Relaxed structures: amorphous SiO2/HfO2 with an oxide layer of 75% Ti and 25% B

Each slab has the added oxide between SiO2 below and HfO2 above. Learned potentials melted, quenched and relaxed it. DFT then relaxed only its middle, for up to 12 steps.

A slab (B2Hf24O111Si24Ti6), relaxed in r2SCAN:
167
Lattice="10.5 0 0 0 10.5 0 0 0 29" pbc="T T F"
O 4.05 3.231 5.315
O 6.595 4.036 5.388
O 1.349 4.02 5.568
O 7.47 6.649 5.578
O 6.12 1.372 5.725
O 5.039 7.69 5.733
O 3.249 5.728 5.798
Si 5.555 2.891 5.9
O 6.96 9.418 5.935
Si 2.902 4.169 6.048
O 9.084 4.483 5.986
Si 7.578 5.099 6.152
Si 6.583 7.89 6.215
O 8.576 0.774 6.406
Si 0.034 3.964 6.552
Si 3.808 7.034 6.562
Si 7.029 0.372 6.661
O 2.605 8.134 6.672
O 0.008 2.388 6.94
O 0.534 10.145 6.904
Si 9.966 0.881 7.216
O 5.448 2.96 7.506
O 2.979 3.756 7.639
Si 1.488 8.949 7.558
O 0.316 5.029 7.744
O 6.995 5.216 7.687
O 6.71 7.757 7.839
O 4.504 6.445 7.936
O 0.514 7.755 8.114
O 6.599 0.377 8.285
Si 6.077 6.374 8.406
Si 4.164 3.02 8.463
O 2.411 9.719 8.643
O 9.461 0.794 8.746
Si 0.559 6.25 8.755
O 3.743 1.508 8.872
O 2.057 6.163 9.434
O 7.067 2.927 9.623
Si 2.885 0.369 9.671
Si 6.784 1.282 9.662
O 4.585 3.862 9.749
O 6.288 5.723 9.924
O 9.97 6.174 9.96
Si 6.096 4.108 10.295
Si 9.388 0.652 10.358
O 7.815 0.432 10.544
O 1.838 1.229 10.593
O 5.529 1.24 10.642
O 2.183 3.916 10.724
O 3.706 10.035 10.808
Si 2.358 5.524 10.885
O 10.137 9.851 10.95
O 9.65 2.051 11.153
Si 10.13 6.148 11.585
Si 4.748 0.363 11.722
O 3.719 5.942 11.696
Ti 2.26 2.524 11.84
O 6.005 3.763 11.885
O 1.212 6.003 11.921
O 9.388 4.832 12.181
O 9.721 7.547 12.258
Si 9.789 9.163 12.399
O 3.964 1.641 12.504
Ti 9.657 3.073 12.639
O 5.592 9.927 12.665
O 8.349 9.623 12.895
O 0.907 2.755 12.972
O 3.255 3.903 13.248
Si 3.798 5.462 13.247
Ti 5.107 3.066 13.34
O 0.492 9.706 13.361
O 6.531 7.387 13.461
O 5.323 5.176 13.839
Ti 6.791 9.162 13.815
O 6.261 1.87 13.909
O 8.726 2.447 14.065
O 3.07 6.368 14.321
Si 6.509 6.157 14.509
O 7.931 5.412 14.708
O 2.068 0.976 14.754
Si 1.205 10.099 14.758
Si 7.533 1.768 14.923
O 2.267 8.913 15.093
O 7.797 0.196 15.182
O 8.422 8.108 15.219
O 5.55 9.182 15.242
O 4.446 3.18 15.395
O 0.479 3.275 15.578
O 0.527 6.582 15.644
Hf 2.471 2.644 15.653
Ti 2.227 7.239 15.651
O 0.125 10.121 15.949
Hf 9.114 6.414 15.986
O 6.088 6.543 16.038
O 7.059 2.442 16.32
Hf 8.841 9.572 16.49
B 0.362 4.057 16.652
Hf 5.415 8.253 16.881
O 3.429 7.299 17.066
O 1.64 4.274 17.227
O 9.666 4.588 17.19
O 3.367 1.878 17.276
Hf 5.376 2.97 17.269
O 6.938 9.504 17.537
O 9.164 7.713 17.665
O 8.883 0.669 17.963
O 4.3 9.499 18.222
O 4.09 4.25 18.369
O 1.372 0.388 18.539
O 6.673 4.216 18.514
O 1.355 8.23 18.547
Ti 7.165 0.355 18.721
O 5.533 1.436 18.667
O 5.286 6.984 18.885
Hf 3.498 0.809 18.981
Hf 3.377 7.848 19.078
B 1.256 9.572 19.148
Hf 1.963 4.27 19.197
Hf 9.024 4.29 19.237
O 0.241 3.015 19.28
O 0.309 5.648 19.425
Hf 10.055 1.106 19.529
Hf 9.975 7.474 19.473
Hf 5.306 5.164 19.569
O 8.309 2.439 19.861
O 2.787 2.534 19.926
O 2.956 5.982 19.902
O 8.284 6.087 19.88
O 0.023 9.547 19.87
O 7.825 9.807 19.949
O 2.59 9.596 19.971
O 4.142 0.842 21.529
O 9.391 0.843 21.522
O 4.14 4.338 21.53
O 9.389 4.34 21.524
O 4.137 7.837 21.523
O 9.387 7.838 21.518
O 1.612 0.842 21.723
O 6.859 0.838 21.72
O 1.609 4.339 21.724
O 6.859 4.337 21.722
O 1.606 7.84 21.712
O 6.857 7.838 21.712
Hf 2.726 2.591 22.014
Hf 7.975 2.588 22.007
Hf 2.723 6.091 22.007
Hf 7.973 6.089 22.001
Hf 2.723 9.588 22.005
Hf 7.973 9.588 21.999
Hf 0.137 0.838 23.11
Hf 5.388 0.836 23.114
Hf 0.134 4.339 23.113
Hf 5.387 4.337 23.115
Hf 0.134 7.839 23.105
Hf 5.386 7.836 23.107
O 1.28 2.59 23.537
O 4.089 2.591 23.493
O 6.532 2.585 23.533
O 9.338 2.591 23.484
O 1.279 6.092 23.531
O 4.088 6.092 23.485
O 6.531 6.089 23.529
O 9.336 6.094 23.48
O 1.281 9.586 23.529
O 4.089 9.587 23.48
O 6.533 9.584 23.529
O 9.338 9.59 23.475

A slab (B2Hf24O111Si24Ti6), relaxed in r2SCAN:
167
Lattice="10.5 0 0 0 10.5 0 0 0 29" pbc="T T F"
O 5.556 5.339 5.37
O 2.915 6.08 5.397
O 3.831 10.454 5.41
O 4.749 7.971 5.491
O 6.627 9.704 5.514
O 1.243 9.675 5.645
O 7.293 3.114 5.922
Si 4.431 6.442 5.876
O 9.223 9.119 5.912
Si 5.069 9.499 5.949
O 1.045 4.351 6.031
O 0.517 7.113 6.029
Si 2.395 0.167 6.208
O 1.891 1.73 6.263
O 9.864 2.401 6.334
Si 1.555 5.878 6.287
Si 6.113 4.17 6.369
Si 0.204 8.68 6.421
Si 7.862 9.688 6.59
Si 0.844 2.901 6.767
O 4.822 3.277 6.841
Si 8.362 2.306 6.9
O 8.015 0.734 7.079
O 4.457 6.346 7.49
O 5.171 9.845 7.549
O 6.718 4.893 7.707
O 2.683 10.059 7.695
O 7.599 8.615 7.805
O 1.917 5.953 7.868
O 0.293 8.938 8.028
Si 4.509 2.993 8.421
O 8.348 3.036 8.371
O 0.941 3.118 8.381
Si 4.021 10.445 8.53
O 3.85 1.557 8.62
Si 3.371 5.82 8.553
Si 7.117 3.914 8.951
O 3.652 4.265 8.97
O 5.914 2.876 9.215
O 0.652 0.624 9.289
Si 7.79 8.402 9.415
Si 0.145 9.594 9.48
Si 0.861 2.159 9.736
O 3.842 6.759 9.804
O 8.5 6.989 9.796
O 9.031 9.44 9.888
O 3.783 9.982 10.019
O 6.239 8.325 10.081
O 7.215 4.818 10.264
O 1.294 8.911 10.453
O 10.039 2.329 10.651
O 2.178 2.383 10.695
Si 8.38 5.786 10.847
Si 4.906 7.54 10.775
O 9.669 4.812 10.908
Si 2.718 9.402 11.121
Si 9.455 3.381 11.702
O 3.825 8.357 11.721
O 4.639 3.082 11.773
O 5.597 6.542 11.835
Si 3.03 3.032 11.922
O 7.931 3.083 12.165
O 2.313 4.483 12.224
O 2.289 10.413 12.289
O 8.171 6.205 12.398
Ti 6.189 3.199 12.839
O 10.451 3.453 12.979
Si 1.099 4.566 13.306
O 2.824 2.223 13.376
Si 5.489 6.311 13.438
O 9.449 8.414 13.445
O 0.403 5.988 13.546
O 5.956 4.784 13.677
O 8.326 0.312 13.812
Ti 9.231 6.682 13.794
O 4.016 6.804 13.943
Ti 2.067 0.359 14.06
O 6.157 1.988 14.137
O 6.31 7.407 14.374
Si 9.398 9.737 14.365
O 0.374 10.351 14.471
B 2.71 2.842 14.736
O 1.751 4.031 14.705
O 3.206 9.697 14.793
Ti 4.475 8.348 14.871
Ti 7.081 0.704 15.103
O 6.004 9.668 15.265
O 1.937 1.787 15.418
O 3.841 3.239 15.438
O 8.492 6.46 15.455
O 8.789 9.284 15.836
O 9.478 3.825 15.885
Hf 7.116 8.054 16.278
Hf 0.703 3.204 16.38
O 6.341 4.051 16.494
O 4.493 7.574 16.459
O 8.059 1.125 16.553
Hf 8.091 4.865 16.835
Hf 4.573 3.58 17.187
O 6.892 6.451 17.523
O 1.421 4.567 17.574
O 0.627 9.472 17.609
Hf 9.415 0.021 17.746
O 0.095 1.772 17.687
O 5.524 1.826 17.781
O 6.132 9.135 17.765
O 4.491 5.424 18.146
O 2.972 2.238 18.173
O 9.459 6.05 18.211
O 3.346 9.069 18.211
Ti 3.996 7.255 18.261
O 8.69 8.509 18.255
Hf 4.062 0.433 18.42
O 7.706 3.937 18.775
O 2.28 6.974 18.981
B 9.064 7.253 18.992
Hf 0.734 5.55 19.133
O 7.937 0.424 19.217
Hf 6.775 2.156 19.325
Hf 6.354 5.538 19.325
Hf 1.495 9.042 19.257
Hf 1.274 1.898 19.36
Hf 7.027 9.039 19.456
O 2.56 0.311 19.745
O 5.23 7.358 19.735
O 0.037 0.237 19.778
O 5.402 3.702 19.828
O 7.88 7.073 19.83
O 10.35 7.473 19.787
O 5.397 0.296 19.862
O 0.285 3.708 19.854
O 1.206 2.028 21.464
O 6.456 2.028 21.462
O 1.208 5.528 21.466
O 6.457 5.529 21.464
O 1.21 9.023 21.469
O 6.458 9.025 21.465
O 3.93 2.036 21.658
O 9.179 2.027 21.656
O 3.928 5.538 21.66
O 9.18 5.531 21.66
O 3.93 9.033 21.659
O 9.181 9.027 21.659
Hf 5.045 0.284 21.946
Hf 10.296 0.278 21.947
Hf 5.045 3.786 21.946
Hf 10.295 3.779 21.947
Hf 5.047 7.285 21.948
Hf 10.299 7.279 21.951
Hf 2.459 2.034 23.048
Hf 7.707 2.027 23.047
Hf 7.71 5.528 23.049
Hf 7.711 9.027 23.049
Hf 2.459 5.534 23.052
Hf 2.462 9.032 23.053
O 1.164 0.284 23.422
O 6.412 0.282 23.421
O 1.163 3.784 23.422
O 6.413 3.782 23.42
O 1.168 7.279 23.427
O 6.418 7.279 23.422
O 3.606 0.285 23.471
O 8.855 0.278 23.471
O 3.606 3.785 23.472
O 8.855 3.776 23.47
O 3.611 7.286 23.479
O 8.86 7.279 23.477

A slab (B2Hf24O111Si24Ti6), relaxed in r2SCAN:
167
Lattice="10.5 0 0 0 10.5 0 0 0 29" pbc="T T F"
O 7.792 6.409 5.383
O 9.318 0.576 5.497
O 6.5 4.325 5.536
O 5.131 6.697 5.491
O 0.735 9.336 5.521
O 4.4 3.028 5.573
O 9.634 3.344 5.667
O 7.236 1.981 5.822
O 1.735 3.892 5.758
O 2.828 7.731 5.78
O 10.344 5.91 5.874
Si 6.416 5.857 5.958
Si 5.953 2.95 6.138
O 9.013 8.357 6.137
Si 8.843 1.992 6.157
Si 9.833 9.723 6.233
Si 0.259 4.372 6.278
Si 9.035 6.769 6.339
Si 2.049 9.017 6.378
Si 3.193 3.701 6.487
O 2.794 10.474 6.486
Si 3.943 6.858 6.594
O 3.531 5.275 6.968
O 3.059 2.506 7.609
O 6.294 5.914 7.587
O 9.304 1.963 7.726
O 5.747 2.725 7.727
Si 2.815 0.906 7.838
O 4.352 7.884 7.83
O 9.842 10.011 7.833
O 0.318 4.396 7.905
O 8.743 6.346 7.911
O 1.593 8.544 7.861
O 1.346 0.961 8.529
Si 10.226 0.905 8.56
O 3.918 0.04 8.724
Si 7.461 5.685 8.689
Si 4.728 9.106 8.876
O 7.516 4.09 9.006
O 6.24 9.746 9.125
Si 6.162 3.137 9.227
O 1.475 6.555 9.246
Si 0.843 5.049 9.333
Si 0.89 8.078 9.257
O 9.846 7.828 9.814
O 4.862 3.86 9.901
O 2.07 4.133 9.898
O 6.57 1.798 10.037
O 10.036 0.648 10.145
O 7.58 6.45 10.108
O 1.229 9.348 10.225
O 10.018 5.247 10.312
O 4.466 8.346 10.28
Si 6.432 0.239 10.442
Si 9.138 6.611 10.636
Si 3.497 4.288 10.729
B 0.208 10.097 10.783
O 3.622 5.873 11.095
O 7.714 10.252 11.296
O 5.136 0.022 11.439
Si 4.543 9.04 11.739
O 10.254 9.797 12.018
O 3.412 3.475 12.118
O 1.068 6.498 12.325
O 8.887 6.818 12.252
Ti 2.782 6.805 12.394
O 3.129 8.67 12.403
Si 8.819 10.416 12.48
O 9.025 1.437 12.915
O 5.56 8.32 12.88
Ti 7.734 7.714 13.635
O 1.179 4.045 13.718
Hf 10.298 5.613 13.692
O 8.381 9.382 13.677
O 9.107 4.026 13.754
O 3.329 5.665 13.793
Ti 2.899 3.823 13.882
Si 8.863 2.492 14.142
O 7.305 2.392 14.54
Si 5.025 8.629 14.491
O 4.303 2.611 14.662
O 4.863 10.187 14.742
O 8.463 6.633 14.791
O 3.736 7.865 15.029
O 6.402 7.948 15.092
O 0.739 6.419 15.2
O 9.842 1.979 15.34
Ti 5.94 3.069 15.467
O 1.907 1.202 15.608
Hf 2.604 6.374 15.722
O 6.025 4.964 15.771
O 2.751 4.358 15.94
Hf 3.902 0.989 15.993
Si 0.51 1.512 16.343
Ti 6.843 6.42 16.366
O 5.692 1.86 16.673
O 0.109 0.347 17.407
O 0.651 2.74 17.516
O 8.029 5.604 17.526
O 5.551 7.176 17.497
O 3.404 2.199 17.637
O 4.329 10.191 17.581
O 7.779 0.068 17.748
O 2.902 6.387 17.671
O 8.013 2.879 17.793
O 0.226 8.205 17.764
O 7.871 8.179 17.797
Hf 2.481 4.01 17.924
Hf 6.131 9.444 18.112
Ti 9.39 9.389 18.222
Hf 9.44 4.172 18.267
O 0.817 5.139 18.3
O 4.171 4.677 18.917
Hf 7.752 1.522 19.185
Hf 4.259 6.793 19.172
Hf 0.646 6.959 19.233
Hf 3.97 1.201 19.297
Hf 0.708 1.355 19.345
Hf 7.742 6.765 19.314
B 5.42 4.331 19.414
O 2.301 0.224 19.535
O 5.936 0.438 19.476
O 9.451 0.253 19.607
O 5.785 3.05 19.698
O 6.115 5.48 19.666
O 9.331 5.608 19.673
O 5.878 8.167 19.742
O 9.537 2.835 19.793
O 2.288 2.856 19.763
O 2.481 7.694 19.795
O 9.379 8.139 19.808
O 0.665 1.655 21.438
O 4.162 1.656 21.438
O 7.663 1.657 21.439
O 0.665 6.907 21.43
O 4.165 6.908 21.43
O 7.666 6.908 21.431
O 0.665 4.182 21.628
O 4.162 4.182 21.625
O 7.663 4.184 21.627
O 0.664 9.434 21.627
O 4.17 9.435 21.626
O 7.668 9.436 21.624
Hf 2.413 3.065 21.92
Hf 5.912 3.068 21.917
Hf 9.413 3.067 21.919
Hf 2.417 8.319 21.91
Hf 5.918 8.319 21.911
Hf 9.415 8.319 21.913
Hf 0.665 0.402 23.021
Hf 4.167 0.402 23.02
Hf 7.666 0.403 23.021
Hf 0.666 5.655 23.015
Hf 4.164 5.655 23.013
Hf 7.665 5.655 23.015
O 2.412 1.695 23.396
O 5.91 1.7 23.393
O 9.416 1.698 23.393
O 2.415 4.505 23.445
O 5.912 4.51 23.439
O 9.414 4.508 23.442
O 2.413 6.948 23.383
O 9.417 6.949 23.387
O 5.915 6.95 23.385
O 2.417 9.753 23.44
O 5.92 9.756 23.442
O 9.413 9.754 23.445

A slab (B2Hf24O111Si24Ti6), relaxed in r2SCAN:
167
Lattice="10.5 0 0 0 10.5 0 0 0 29" pbc="T T F"
O 3.676 7.601 5.335
O 5.307 5.463 5.55
O 3.082 10.198 5.468
O 2.122 2.226 5.631
O 2.661 4.949 5.625
O 0.123 4.007 5.826
O 5.762 9.239 5.841
Si 3.829 6.07 5.931
Si 4.127 9.036 6.013
O 0.396 0.261 6.059
O 7.866 4.524 6.083
O 7.292 7.121 6.075
O 8.358 9.813 6.138
Si 1.979 0.696 6.207
O 8.884 2.026 6.184
Si 1.704 3.715 6.188
Si 6.698 5.622 6.43
Si 9.169 3.607 6.508
Si 7.172 8.71 6.507
Si 9.377 0.523 6.636
O 3.804 6.419 7.514
O 4.008 9.13 7.63
O 2.336 0.606 7.802
O 1.901 3.538 7.79
O 6.119 5.39 7.982
O 9.402 3.874 8.094
O 7.287 8.563 8.141
O 9.405 0.626 8.263
O 8.967 6.445 8.377
Si 3.455 10.267 8.626
Si 4.685 5.792 8.705
Si 9.754 5.168 8.998
O 4.608 0.813 9.148
O 0.86 5.498 9.051
Si 8.414 7.812 9.052
Si 2.022 4.355 9.155
O 9.751 8.734 9.187
O 3.602 4.734 9.356
Si 9.693 10.298 9.609
O 2.704 9.418 9.773
O 5.095 6.664 10.002
O 0.511 0.313 10.387
O 1.559 3.404 10.359
O 9.28 4.854 10.538
O 7.78 7.579 10.484
O 8.498 10.378 10.724
Si 4.714 1.055 10.789
O 3.504 1.995 11.298
Si 3.19 9.23 11.297
O 4.576 10.036 11.342
O 6.018 1.651 11.536
Si 4.714 6.823 11.567
Si 2.188 2.839 11.72
O 3.364 7.689 11.688
Si 0.89 0.311 11.977
Si 7.492 7.449 12.044
Si 9.174 4.924 12.178
O 5.91 7.589 12.327
O 2.15 9.88 12.316
Si 8.678 10.174 12.326
O 1.153 1.827 12.424
O 4.486 5.481 12.404
O 8.019 6.038 12.527
O 2.423 4.059 12.72
O 0.054 5.467 12.834
O 8.04 8.763 12.843
O 10.201 10.119 12.787
O 8.074 0.978 13.036
O 8.704 3.583 12.953
Si 6.453 1.206 13.056
Si 3.427 5.012 13.516
O 5.85 10.287 13.472
O 6.284 2.249 14.283
O 2.578 6.251 14.258
Ti 0.443 6.097 14.536
Ti 8.158 3.089 14.702
O 4.159 4.208 14.675
O 9.451 7.071 14.758
Ti 6.516 9.09 14.776
O 7.839 4.672 15.31
O 2.142 3.121 15.407
B 2.662 7.172 15.394
O 6.918 7.387 15.431
O 9.876 2.313 15.457
B 3.453 3.357 15.507
O 7.846 10.092 15.461
O 1.366 7.534 15.712
O 0.136 10.074 15.703
O 0.2 4.991 15.841
O 5.23 9.718 15.857
Ti 8.33 6.397 15.994
O 3.724 7.584 16.029
Ti 9.29 0.618 16.097
Hf 5.687 1.277 16.385
O 7.607 2.146 16.411
O 4.225 2.793 16.477
Hf 0.798 3.243 16.894
Hf 0.48 8.713 17.206
O 9.069 7.767 17.332
O 8.69 5.294 17.648
Hf 4.18 8.893 17.595
O 4.178 0.48 17.7
O 6.61 0.101 17.842
O 9.4 10.295 17.85
O 2.491 4.477 17.912
O 2.179 9.401 17.936
O 1.573 1.796 17.958
O 5.798 4.926 18.04
O 5.954 7.967 18.027
O 5.836 2.529 18.102
O 9.613 2.707 18.211
Hf 7.649 3.554 18.257
Hf 7.69 8.928 18.319
Ti 4.243 3.667 18.39
O 0.7 7.179 18.693
O 3.806 7.26 18.978
Hf 2.516 0.627 19.217
Hf 9.366 6.165 19.344
Hf 2.249 5.944 19.357
Hf 5.748 6.388 19.375
Hf 5.743 1.001 19.463
Hf 9.377 1.073 19.487
O 3.928 2.256 19.573
O 7.724 7.372 19.644
O 7.61 2.105 19.701
O 0.63 0 19.91
O 7.744 4.808 19.909
O 0.519 4.946 19.914
O 4.128 4.914 19.9
O 4.264 10.012 19.902
O 7.808 10.103 19.947
O 2.397 0.821 21.539
O 5.897 0.824 21.533
O 9.388 0.823 21.536
O 2.399 6.073 21.543
O 5.902 6.075 21.545
O 9.391 6.074 21.547
O 2.402 3.544 21.732
O 5.899 3.547 21.737
O 9.397 3.547 21.735
O 2.401 8.794 21.735
O 5.903 8.793 21.738
O 9.399 8.793 21.735
Hf 0.65 4.66 22.024
Hf 4.151 4.66 22.026
Hf 7.648 4.664 22.029
Hf 0.649 9.909 22.02
Hf 4.152 9.908 22.019
Hf 7.65 9.909 22.019
Hf 2.4 2.071 23.122
Hf 5.898 2.069 23.122
Hf 9.396 2.073 23.121
Hf 2.401 7.323 23.127
Hf 5.902 7.322 23.132
Hf 9.399 7.324 23.131
O 0.642 0.776 23.492
O 4.152 0.774 23.492
O 7.645 0.776 23.493
O 0.651 3.217 23.544
O 0.651 6.026 23.499
O 4.15 6.026 23.501
O 7.647 6.027 23.509
O 0.65 8.469 23.549
O 4.151 8.468 23.549
O 4.147 3.216 23.551
O 7.648 3.219 23.551
O 7.653 8.471 23.553

A slab (B2Hf24O111Si24Ti6), relaxed in r2SCAN:
167
Lattice="10.5 0 0 0 10.5 0 0 0 29" pbc="T T F"
O 2.317 4.683 5.487
O 10.159 4.002 5.649
O 4.77 3.497 5.68
O 4.715 6.122 5.758
O 7.372 3.883 6.039
Si 3.841 4.795 6.079
O 1.594 2.268 6.261
Si 1.159 3.825 6.275
O 6.919 7.622 6.291
O 6.469 1.469 6.512
O 2.811 0.039 6.633
Si 6.066 3.047 6.563
Si 8.874 3.632 6.601
O 8.157 9.908 6.634
Si 5.41 7.195 6.767
O 4.389 8.449 6.835
O 8.982 2.022 6.894
O 9.612 7.793 7.048
Si 7.846 0.887 7.19
Si 8.081 8.376 7.175
Si 2.26 1.358 7.409
Si 3.17 9.232 7.526
O 3.602 4.779 7.678
O 1.856 8.238 7.693
O 1.033 4.197 7.862
O 8.996 4.578 7.923
O 5.712 3.369 8.135
O 3.384 2.216 8.222
Si 0.318 7.854 8.168
O 5.585 6.609 8.282
O 1.217 0.791 8.512
Si 4.162 3.597 8.621
O 7.567 8.204 8.734
O 7.768 0.681 8.775
Si 10.361 4.846 8.776
O 0.245 6.421 8.942
O 3.718 9.927 8.903
O 10.392 9.069 9.145
Si 6.657 7.04 9.425
O 5.53 1.424 9.825
Si 0.77 10.286 9.765
O 7.47 5.728 9.898
Si 7.139 1.54 10.032
Si 4.3 0.389 10.07
O 3.746 3.984 10.124
O 10.355 4.018 10.148
O 7.559 3.112 10.229
O 10.351 0.671 10.737
O 3.04 1.167 10.683
O 5.902 7.588 10.739
O 1.81 9.41 10.732
Si 7.237 4.532 10.972
O 4.982 10.003 11.21
O 7.77 0.828 11.351
O 1.507 6.835 11.413
O 5.745 4.453 11.523
Si 0.195 3.624 11.688
Si 4.201 4.11 11.684
Si 2.107 8.276 11.845
Si 5.205 8.557 11.804
Si 9.287 1.056 11.888
O 1.552 2.808 11.942
B 0.357 6.368 12.008
Si 2.758 1.758 12.163
O 9.54 2.622 12.247
O 3.708 8.007 12.174
O 8.008 5.005 12.328
O 0.262 5.06 12.396
O 9.895 7.269 12.366
O 4.049 2.696 12.492
O 3.484 5.215 12.612
O 6.103 8.757 13.132
O 9.508 0.124 13.195
O 2.535 0.59 13.228
O 1.505 8.627 13.323
Si 7.476 5.348 13.827
O 5.95 5.926 13.91
Hf 10.13 7.914 14.191
Hf 4.044 6.045 14.29
O 8.421 6.465 14.603
O 7.551 4.006 14.711
Ti 6.348 9.54 14.751
Hf 2.419 9.864 14.811
O 1.31 4.108 14.946
O 0.685 6.417 14.899
Ti 9.229 0.202 14.999
O 7.322 0.513 14.95
O 3.391 7.805 15.206
O 8.509 8.839 15.181
B 0.492 5.147 15.327
O 0.424 9.708 15.292
O 4.655 10.128 15.258
O 3.964 4.588 15.626
O 2.818 1.447 15.688
O 9.554 1.813 15.689
O 6.102 7.941 15.886
Ti 2.578 3.251 15.955
O 9.954 4.85 16.228
Hf 8.496 3.335 16.276
Ti 7.721 7.249 16.312
Hf 4.356 8.246 17.008
O 2.822 9.741 17.025
Hf 4.323 0.836 17.064
O 7.048 5.745 17.268
O 4.097 2.817 17.427
O 6.786 2.872 17.395
O 1.53 3.267 17.466
O 4.367 6.324 17.627
O 5.646 9.84 17.645
O 1.431 6.043 17.686
Hf 5.232 4.508 17.832
O 8.145 8.121 17.804
O 9.249 3.397 18.234
Ti 0.114 4.851 18.184
O 8.541 0.605 18.549
O 3.554 0.863 18.901
O 9.303 5.96 18.935
O 3.618 8.248 18.954
Hf 7.186 9.73 19.003
Hf 7.776 2.335 19.118
Hf 2.536 2.687 19.125
Hf 2.71 6.385 19.127
Hf 2.14 9.734 19.125
Ti 7.574 6.294 19.15
O 3.725 4.474 19.255
O 6.525 4.601 19.491
O 1.18 1.013 19.584
O 6.295 0.989 19.644
O 6.526 7.83 19.632
O 1.207 8.011 19.603
O 1.123 4.381 19.658
O 2.345 2.714 21.229
O 7.595 2.711 21.232
O 2.34 6.222 21.227
O 7.592 6.21 21.231
O 2.346 9.713 21.224
O 7.598 9.706 21.232
O 5.072 2.713 21.426
O 10.319 2.715 21.42
O 5.067 6.213 21.423
O 10.316 6.215 21.42
O 5.072 9.712 21.425
O 10.321 9.713 21.419
Hf 0.937 0.964 21.71
Hf 6.187 0.962 21.718
Hf 0.933 4.466 21.711
Hf 6.184 4.465 21.716
Hf 0.936 7.964 21.708
Hf 6.185 7.962 21.716
Hf 3.6 2.712 22.813
Hf 8.852 2.711 22.813
Hf 3.597 6.214 22.811
Hf 8.85 6.213 22.812
Hf 3.6 9.711 22.81
Hf 8.855 9.71 22.812
O 2.308 0.965 23.181
O 4.748 0.962 23.238
O 7.561 0.964 23.187
O 10.001 0.961 23.233
O 2.304 4.468 23.182
O 4.745 4.463 23.239
O 7.558 4.465 23.186
O 9.998 4.463 23.235
O 2.307 7.969 23.182
O 4.748 7.96 23.238
O 7.558 7.962 23.189
O 10 7.963 23.235
